Relaxed crystal structures

LiCu3O3 (P4/nmm), relaxed in r2SCAN:
{"group": "P4/nmm", "origin": 1, "cell": {"a": 3.926, "c": 9.003}, "sites": [["Cu", "2a", 0, 0, 0], ["Cu", "2b", 0, 0, 0.5], ["Cu", "2c", 0, 0.5, 0.2109], ["Li", "2c", 0, 0.5, 0.7474], ["O", "2c", 0, 0.5, 0.5124], ["O", "4f", 0, 0, 0.2055]]}

LiCu2O2 (Cmcm), relaxed in r2SCAN:
{"group": "Cmcm", "cell": {"a": 3.957, "b": 12.342, "c": 3.961}, "sites": [["Li", "4c", 0, 0.429, 0.25], ["Cu", "4c", 0, 0.7475, 0.25], ["Cu", "4c", 0, 0.0986, 0.25], ["O", "4c", 0, 0.597, 0.25], ["O", "4c", 0, 0.8973, 0.25]]}

Li2CuO2 (P-1), relaxed in r2SCAN:
{"group": "P-1", "cell": {"a": 5.335, "b": 5.421, "c": 6.994, "alpha": 83.83, "beta": 68.05, "gamma": 89.91}, "sites": [["Li", "2i", 0.0106, 0.195, 0.4139], ["Li", "2i", 0.0383, 0.094, 0.1241], ["Li", "2i", 0.3438, 0.439, 0.928], ["Li", "2i", 0.4154, 0.662, 0.3828], ["Cu", "2i", 0.0047, 0.6326, 0.2454], ["Cu", "2i", 0.4896, 0.88, 0.756], ["O", "2i", 0.1883, 0.9076, 0.3024], ["O", "2i", 0.2223, 0.6627, 0.7218], ["O", "2i", 0.2491, 0.1567, 0.8254], ["O", "2i", 0.3026, 0.4178, 0.2297]]}
